Relaxed structures: P6/mmm YSi2(10-11) on Pnma Co2Si(101)

4 cells of YSi2(10-11) on 3 of Co2Si(101), with [1-210] along [10-1]; the film is strained by +4.2% and +3.4% in the plane and −2.5% along its normal. The learned potential PET-MAD placed the film on the substrate, for up to three pairs of terminations. DFT then relaxed up to 6 Å on each side of the interface, with the rest of the substrate held and the rest of the film rigid, and the same atoms of each slab alone.

The interface (72 Co, 76 Si and 20 Y atoms), relaxed in r2SCAN+rVV10:
168
Lattice="0 8.4718 0 -10.9778 0 0 0 0 38.4" pbc="T T F"
Co -10.063 1.48 7.628
Co -6.404 1.48 7.628
Co -2.744 1.48 7.628
Si -8.233 5.409 7.825
Si -4.574 5.409 7.825
Si -0.915 5.409 7.825
Co -10.063 6.699 7.946
Co -6.404 6.699 7.946
Co -2.745 6.699 7.946
Co -8.232 0.106 8.004
Co -4.573 0.106 8.004
Co -0.913 0.106 8.004
Co -10.063 4.085 8.186
Co -6.404 4.085 8.186
Co -2.745 4.085 8.186
Si -8.233 2.569 8.351
Si -4.574 2.569 8.351
Si -0.914 2.569 8.351
Si -10.062 0.013 9.36
Si -6.403 0.013 9.36
Si -2.744 0.013 9.36
Co -8.233 6.841 9.673
Co -4.574 6.841 9.673
Co -0.914 6.841 9.673
Co -10.063 2.362 9.908
Co -6.404 2.362 9.908
Co -2.744 2.362 9.908
Co -8.234 4.197 9.961
Co -4.575 4.197 9.961
Co -0.916 4.197 9.961
Si -10.063 5.526 10.102
Si -6.404 5.526 10.102
Si -2.744 5.526 10.102
Co -8.233 0.713 10.489
Co -4.574 0.713 10.489
Co -0.915 0.713 10.489
Co -10.063 7.467 11.36
Co -6.404 7.467 11.36
Co -2.745 7.467 11.36
Si -8.233 2.667 11.671
Si -4.574 2.667 11.671
Si -0.914 2.667 11.671
Co -10.063 3.984 11.806
Co -6.404 3.984 11.806
Co -2.745 3.984 11.806
Co -8.234 5.801 11.863
Co -4.575 5.801 11.863
Co -0.915 5.801 11.863
Co -10.062 1.369 12.152
Co -6.403 1.369 12.152
Co -2.744 1.369 12.152
Si -8.233 8.101 12.495
Si -4.574 8.101 12.495
Si -0.915 8.101 12.495
Si -10.07 5.792 13.263
Si -6.404 5.795 13.268
Si -2.739 5.793 13.258
Co -8.233 4.093 13.584
Co -4.576 4.095 13.581
Co -0.912 4.101 13.564
Co -8.231 1.463 13.887
Co -4.574 1.468 13.882
Co -0.914 1.481 13.877
Co -10.066 8.081 13.881
Co -6.404 8.084 13.874
Co -2.741 8.078 13.879
Si -10.057 2.823 14.038
Si -6.404 2.81 14.013
Si -2.748 2.829 14.033
Co -8.243 6.406 14.456
Co -4.566 6.408 14.456
Co -0.917 6.402 14.482
Co -6.404 4.722 15.31
Co -10.087 4.774 15.327
Co -2.72 4.778 15.322
Si -8.218 8.386 15.597
Si -4.587 8.389 15.586
Si -0.912 8.402 15.552
Co -10.022 1.267 15.691
Co -6.405 1.295 15.685
Co -2.772 1.271 15.677
Co -0.91 3.135 15.737
Co -8.245 3.099 15.799
Co -4.57 3.11 15.79
Co -6.408 7.003 16.067
Co -10.089 7.09 16.155
Co -2.721 7.102 16.166
Si -8.271 5.405 16.563
Si -4.529 5.417 16.562
Si -0.921 5.495 16.658
Si -10.091 3.018 17.139
Si -2.725 3.035 17.1
Si -6.404 3.082 17.197
Co -0.91 1.416 17.348
Co -4.656 1.375 17.515
Si -6.397 0.041 17.622
Co -8.143 1.36 17.567
Si -10.064 0.253 17.754
Si -2.751 0.291 17.759
Co -6.389 5.393 17.957
Co -8.275 7.301 17.955
Co -4.541 7.299 17.969
Co -10.068 5.504 18.146
Co -0.922 7.394 18.105
Co -0.92 3.732 18.239
Co -2.756 5.491 18.154
Co -8.312 3.671 18.294
Co -4.506 3.678 18.312
Si -8.131 5.553 19.421
Si -4.679 5.557 19.542
Si -2.688 3.557 19.588
Si -2.904 7.306 19.602
Si -4.054 1.531 19.688
Si -8.857 1.609 19.68
Si -10.12 3.651 19.659
Si -9.911 7.327 19.661
Y -0.973 1.186 20.151
Y -6.418 3.288 20.241
Y -6.434 7.748 20.292
Y -0.928 5.571 20.468
Si -8.012 5.538 21.914
Si -7.894 1.318 21.967
Si -2.411 7.65 22.049
Si -2.361 3.443 22.092
Y -4.53 1.276 22.787
Y -10.022 3.385 22.78
Y -4.537 5.529 22.772
Y -9.992 7.681 22.795
Si -1.365 1.3 23.06
Si -6.864 3.435 23.086
Si -6.872 7.572 23.11
Si -1.455 5.529 23.206
Si -10.792 1.271 24.857
Si -5.303 3.389 24.857
Si -10.792 5.507 24.857
Si -5.303 7.625 24.857
Y -7.665 1.271 25.282
Y -2.176 3.389 25.282
Y -7.665 5.507 25.282
Y -2.176 7.625 25.282
Si -4.528 1.273 25.706
Si -10.017 3.391 25.706
Si -4.528 5.508 25.706
Si -10.017 7.627 25.706
Si -2.876 1.266 27.418
Si -8.364 3.384 27.418
Si -2.876 5.502 27.418
Si -8.364 7.62 27.418
Y -10.77 1.27 27.825
Y -5.281 3.388 27.825
Y -10.77 5.506 27.825
Y -5.281 7.624 27.825
Si -7.592 1.266 28.25
Si -2.103 3.384 28.25
Si -7.592 5.502 28.25
Si -2.103 7.62 28.25
Si -6.143 1.264 30.151
Si -0.654 3.382 30.151
Si -6.143 5.5 30.151
Si -0.654 7.618 30.151
Y -2.996 1.27 30.291
Y -8.485 3.388 30.291
Y -2.996 5.506 30.291
Y -8.485 7.624 30.291
Si -10.743 1.265 30.908
Si -5.254 3.383 30.908
Si -10.743 5.501 30.908
Si -5.254 7.619 30.908

The strained slab of P6/mmm YSi2(10-11) alone (40 Si and 20 Y atoms), relaxed in r2SCAN+rVV10:
60
Lattice="0 8.4718 0 -10.9778 0 0 0 0 25.6" pbc="T T F"
Si -4.535 1.302 7.173
Si -10.024 3.42 7.173
Si -4.535 5.538 7.173
Si -10.024 7.656 7.173
Y -1.322 1.302 7.825
Y -6.811 3.421 7.825
Y -1.322 5.538 7.825
Y -6.811 7.656 7.825
Si -9.04 1.302 7.932
Si -3.551 3.42 7.931
Si -9.039 5.538 7.93
Si -3.551 7.656 7.931
Si -7.67 1.301 9.867
Si -2.181 3.419 9.867
Si -7.67 5.537 9.867
Si -2.181 7.655 9.867
Y -4.516 1.301 10.281
Y -10.005 3.419 10.281
Y -4.516 5.537 10.281
Y -10.005 7.655 10.281
Si -1.4 1.301 10.631
Si -6.889 3.419 10.631
Si -1.4 5.537 10.631
Si -6.889 7.655 10.631
Si -10.826 1.299 12.383
Si -5.337 3.417 12.383
Si -10.826 5.535 12.383
Si -5.337 7.653 12.383
Y -7.699 1.299 12.808
Y -2.21 3.417 12.808
Y -7.699 5.535 12.808
Y -2.21 7.653 12.808
Si -4.562 1.3 13.232
Si -10.051 3.418 13.232
Si -4.562 5.536 13.232
Si -10.051 7.654 13.232
Si -2.909 1.293 14.944
Si -8.398 3.411 14.944
Si -2.909 5.529 14.944
Si -8.398 7.647 14.944
Y -10.803 1.298 15.351
Y -5.314 3.416 15.351
Y -10.803 5.534 15.351
Y -5.314 7.652 15.351
Si -7.626 1.293 15.776
Si -2.137 3.411 15.776
Si -7.626 5.529 15.776
Si -2.137 7.647 15.776
Si -6.177 1.291 17.677
Si -0.688 3.409 17.677
Si -6.177 5.527 17.677
Si -0.688 7.645 17.677
Y -3.03 1.298 17.817
Y -8.519 3.416 17.817
Y -3.03 5.534 17.817
Y -8.519 7.652 17.817
Si -10.777 1.293 18.434
Si -5.288 3.411 18.434
Si -10.777 5.529 18.434
Si -5.288 7.647 18.434

The interface (72 Co, 76 Si and 20 Y atoms), relaxed in r2SCAN+rVV10:
168
Lattice="0 8.4718 0 -10.9778 0 0 0 0 38.4" pbc="T T F"
Si -10.063 2.813 7.43
Si -6.404 2.813 7.43
Si -2.745 2.813 7.43
Co -8.233 1.147 7.72
Co -4.574 1.147 7.72
Co -0.915 1.147 7.72
Co -10.059 5.1 8.039
Co -6.399 5.1 8.039
Co -2.74 5.1 8.039
Co -8.233 6.932 8.024
Co -4.574 6.932 8.024
Co -0.915 6.932 8.024
Si -10.062 8.226 8.043
Si -6.403 8.226 8.043
Si -2.744 8.226 8.043
Co -8.234 3.404 8.53
Co -4.575 3.404 8.53
Co -0.915 3.404 8.53
Co -10.062 1.683 9.386
Co -6.403 1.683 9.386
Co -2.744 1.683 9.386
Si -8.232 5.392 9.656
Si -4.572 5.392 9.656
Si -0.913 5.392 9.656
Co -8.232 0.041 9.846
Co -4.573 0.041 9.846
Co -0.914 0.041 9.846
Co -10.063 6.737 9.832
Co -6.404 6.737 9.832
Co -2.745 6.737 9.832
Co -10.061 4.096 10.157
Co -6.402 4.096 10.157
Co -2.743 4.096 10.157
Si -8.232 2.35 10.538
Si -4.573 2.35 10.538
Si -0.914 2.35 10.538
Si -10.062 0.073 11.253
Si -6.403 0.073 11.253
Si -2.744 0.073 11.253
Co -8.233 6.806 11.573
Co -4.573 6.806 11.573
Co -0.914 6.806 11.573
Co -10.063 2.365 11.892
Co -6.404 2.365 11.892
Co -2.745 2.365 11.892
Co -8.232 4.192 11.906
Co -4.573 4.192 11.906
Co -0.914 4.192 11.906
Si -10.062 5.51 12.065
Si -6.403 5.51 12.065
Si -2.744 5.51 12.065
Co -8.233 0.681 12.414
Co -4.574 0.681 12.414
Co -0.915 0.681 12.414
Co -10.055 7.494 13.28
Co -6.414 7.488 13.284
Co -2.746 7.483 13.283
Si -4.575 2.65 13.605
Si -8.232 2.66 13.623
Si -0.915 2.652 13.606
Co -10.06 3.975 13.789
Co -6.401 3.979 13.767
Co -2.751 3.984 13.76
Co -8.226 5.801 13.762
Co -4.578 5.805 13.776
Co -0.923 5.802 13.765
Co -2.744 1.378 14.144
Co -10.057 1.377 14.171
Co -6.409 1.384 14.161
Si -4.586 8.125 14.464
Si -0.9 8.133 14.462
Si -8.239 8.195 14.471
Si -6.401 5.809 15.12
Si -2.756 5.815 15.134
Si -10.066 5.87 15.065
Co -8.206 4.05 15.539
Co -4.564 4.02 15.502
Co -0.947 4.024 15.493
Co -2.748 8.122 15.837
Co -4.571 1.444 15.906
Co -0.915 1.444 15.905
Co -10.071 8.144 15.945
Co -6.399 8.132 15.878
Co -8.231 1.488 15.954
Si -10.074 2.714 16.188
Si -6.384 2.727 16.197
Si -2.746 2.708 16.165
Co -0.908 6.43 16.248
Co -8.238 6.517 16.19
Co -4.598 6.4 16.3
Co -10.114 4.785 17.037
Co -2.777 4.75 17.127
Co -6.331 4.772 17.166
Si -4.56 8.292 17.516
Si -0.911 8.306 17.529
Si -8.241 8.401 17.566
Co -0.924 3.145 17.818
Co -2.715 1.186 17.937
Co -8.233 3.164 17.914
Co -4.529 3.162 17.854
Co -2.74 6.962 17.881
Co -6.329 1.186 18.018
Si -8.251 5.422 17.99
Co -10.116 1.181 18.103
Co -6.486 7.032 18.105
Si -0.967 5.412 18.218
Co -10.012 7.001 18.305
Si -4.549 5.468 18.398
Si -6.335 3.333 19.127
Si -10.091 3.449 19.095
Si -4.433 1.56 19.4
Si -1.008 1.644 19.492
Si -5.924 8.092 19.976
Y -2.714 3.919 20.143
Si -10.507 8.28 20.126
Si -10.943 5.878 20.241
Y -2.689 7.744 20.35
Y -8.135 1.442 20.361
Y -8.099 5.522 20.627
Si -5.123 5.832 20.749
Si -4.105 1.584 21.854
Si -9.305 3.433 22.302
Si -9.258 7.797 22.289
Si -3.518 5.695 22.485
Y -0.559 1.43 22.732
Y -6.02 3.633 22.841
Y -6.03 7.834 22.884
Y -0.509 5.696 22.991
Si -2.893 3.418 23.117
Si -8.402 1.427 23.232
Si -2.934 7.987 23.221
Si -8.477 5.656 23.361
Si -6.837 1.444 24.971
Si -1.348 3.562 24.971
Si -6.837 5.68 24.971
Si -1.348 7.798 24.971
Y -3.71 1.444 25.396
Y -9.199 3.562 25.396
Y -3.71 5.68 25.396
Y -9.199 7.798 25.396
Si -0.573 1.446 25.82
Si -6.062 3.564 25.82
Si -0.573 5.681 25.82
Si -6.062 7.799 25.82
Si -9.898 1.439 27.532
Si -4.409 3.557 27.532
Si -9.898 5.675 27.532
Si -4.409 7.793 27.532
Y -6.814 1.443 27.939
Y -1.325 3.561 27.939
Y -6.814 5.679 27.939
Y -1.325 7.797 27.939
Si -3.637 1.439 28.363
Si -9.126 3.557 28.363
Si -3.637 5.675 28.363
Si -9.126 7.793 28.363
Si -2.188 1.437 30.265
Si -7.677 3.555 30.265
Si -2.188 5.673 30.265
Si -7.677 7.791 30.265
Y -10.018 1.444 30.405
Y -4.529 3.562 30.405
Y -10.018 5.679 30.405
Y -4.529 7.797 30.405
Si -6.788 1.438 31.022
Si -1.299 3.556 31.022
Si -6.788 5.674 31.022
Si -1.299 7.792 31.022

The interface (72 Co, 76 Si and 20 Y atoms), relaxed in r2SCAN+rVV10:
168
Lattice="0 8.4718 0 -10.9778 0 0 0 0 38.4" pbc="T T F"
Co -8.232 3.285 7.288
Co -4.573 3.285 7.288
Co -0.913 3.285 7.288
Co -10.062 1.684 8.048
Co -6.402 1.684 8.048
Co -2.743 1.684 8.048
Si -8.233 5.34 8.283
Si -4.574 5.34 8.283
Si -0.914 5.34 8.283
Co -8.232 0.065 8.446
Co -4.572 0.065 8.446
Co -0.913 0.065 8.446
Co -10.063 6.662 8.473
Co -6.404 6.662 8.473
Co -2.744 6.662 8.473
Co -10.063 4.033 8.713
Co -6.404 4.033 8.713
Co -2.744 4.033 8.713
Si -8.232 2.279 9.203
Si -4.573 2.279 9.203
Si -0.914 2.279 9.203
Si -10.062 0.059 9.787
Si -6.402 0.059 9.787
Si -2.743 0.059 9.787
Co -8.233 6.818 10.147
Co -4.574 6.818 10.147
Co -0.914 6.818 10.147
Co -10.063 2.379 10.511
Co -6.404 2.379 10.511
Co -2.745 2.379 10.511
Co -8.233 4.197 10.495
Co -4.574 4.197 10.495
Co -0.915 4.197 10.495
Si -10.062 5.517 10.622
Si -6.403 5.517 10.622
Si -2.744 5.517 10.622
Co -8.233 0.678 11.006
Co -4.574 0.678 11.006
Co -0.915 0.678 11.006
Co -10.063 7.486 11.835
Co -6.404 7.486 11.835
Co -2.745 7.486 11.835
Si -8.233 2.653 12.214
Si -4.574 2.653 12.214
Si -0.914 2.653 12.214
Co -10.063 3.987 12.353
Co -6.404 3.987 12.353
Co -2.745 3.987 12.353
Co -8.234 5.813 12.376
Co -4.575 5.813 12.376
Co -0.916 5.813 12.376
Co -10.063 1.349 12.688
Co -6.404 1.349 12.688
Co -2.744 1.349 12.688
Si -8.233 8.101 13.022
Si -4.574 8.101 13.022
Si -0.915 8.101 13.022
Si -10.061 5.816 13.764
Si -6.402 5.806 13.773
Si -2.747 5.811 13.763
Co -8.231 4.09 14.095
Co -4.571 4.086 14.104
Co -0.92 4.091 14.097
Co -4.569 1.442 14.431
Co -0.925 1.445 14.428
Co -8.232 1.455 14.419
Co -10.058 8.102 14.402
Co -6.403 8.094 14.413
Co -2.748 8.096 14.425
Si -10.067 2.801 14.548
Si -6.399 2.797 14.567
Si -2.746 2.791 14.589
Co -0.918 6.449 14.934
Co -8.23 6.429 14.955
Co -4.571 6.432 14.956
Co -10.058 4.745 15.797
Co -6.398 4.735 15.824
Co -2.744 4.741 15.815
Si -8.226 8.404 16.122
Si -4.573 8.393 16.165
Si -0.927 8.404 16.159
Co -10.091 1.287 16.262
Co -6.369 1.264 16.276
Co -2.766 1.255 16.324
Co -8.246 3.101 16.288
Co -4.583 3.08 16.306
Co -0.893 3.088 16.285
Co -10.058 7.095 16.608
Co -6.39 7.067 16.645
Co -2.758 7.088 16.697
Si -8.228 5.402 17.026
Si -4.546 5.428 17.007
Si -0.918 5.438 16.959
Si -2.733 3.14 17.638
Si -10.032 3.121 17.711
Si -6.456 3.091 17.667
Co -8.239 1.428 17.991
Si -10.026 0.15 18.236
Co -0.917 1.518 18.16
Si -6.454 0.134 18.259
Si -2.755 0.171 18.334
Co -4.613 1.527 18.293
Co -10.128 5.343 18.336
Co -6.329 5.279 18.406
Co -2.675 5.262 18.441
Co -8.234 7.192 18.518
Co -0.894 7.305 18.519
Co -4.592 7.3 18.619
Si -4.519 5.042 19.691
Si -0.832 4.976 19.802
Si -10.757 2.631 20.038
Si -5.734 2.876 19.956
Si -10.059 6.832 20.016
Si -6.476 6.817 20.057
Si -0.623 0.412 20.221
Y -8.316 4.358 20.199
Si -5.03 0.416 20.361
Y -2.793 2.764 20.491
Y -8.312 0.732 20.653
Y -2.695 6.953 20.754
Si -4.067 4.877 22.365
Si -9.541 6.872 22.412
Si -3.941 0.612 22.519
Si -9.443 2.746 22.495
Y -6.21 2.683 23.019
Y -0.752 4.779 23.005
Y -6.267 6.936 23.025
Y -0.75 0.674 23.103
Si -8.518 4.827 23.219
Si -8.655 0.532 23.429
Si -3.113 2.772 23.356
Si -3.178 6.904 23.475
Si -7.051 0.583 25.118
Si -1.562 2.701 25.118
Si -7.051 4.819 25.118
Si -1.562 6.937 25.118
Y -3.924 0.583 25.543
Y -9.413 2.701 25.543
Y -3.924 4.819 25.543
Y -9.413 6.937 25.543
Si -0.787 0.585 25.966
Si -6.276 2.703 25.966
Si -0.787 4.821 25.966
Si -6.276 6.939 25.966
Si -10.112 0.578 27.678
Si -4.623 2.696 27.678
Si -10.112 4.814 27.678
Si -4.623 6.932 27.678
Y -7.028 0.582 28.086
Y -1.54 2.7 28.086
Y -7.028 4.818 28.086
Y -1.54 6.936 28.086
Si -3.851 0.578 28.51
Si -9.34 2.696 28.51
Si -3.851 4.814 28.51
Si -9.34 6.932 28.51
Si -2.402 0.576 30.412
Si -7.891 2.694 30.412
Si -2.402 4.812 30.412
Si -7.891 6.93 30.412
Y -10.233 0.583 30.551
Y -4.744 2.7 30.551
Y -10.233 4.818 30.551
Y -4.744 6.936 30.551
Si -7.002 0.578 31.169
Si -1.513 2.695 31.169
Si -7.002 4.813 31.169
Si -1.513 6.931 31.169
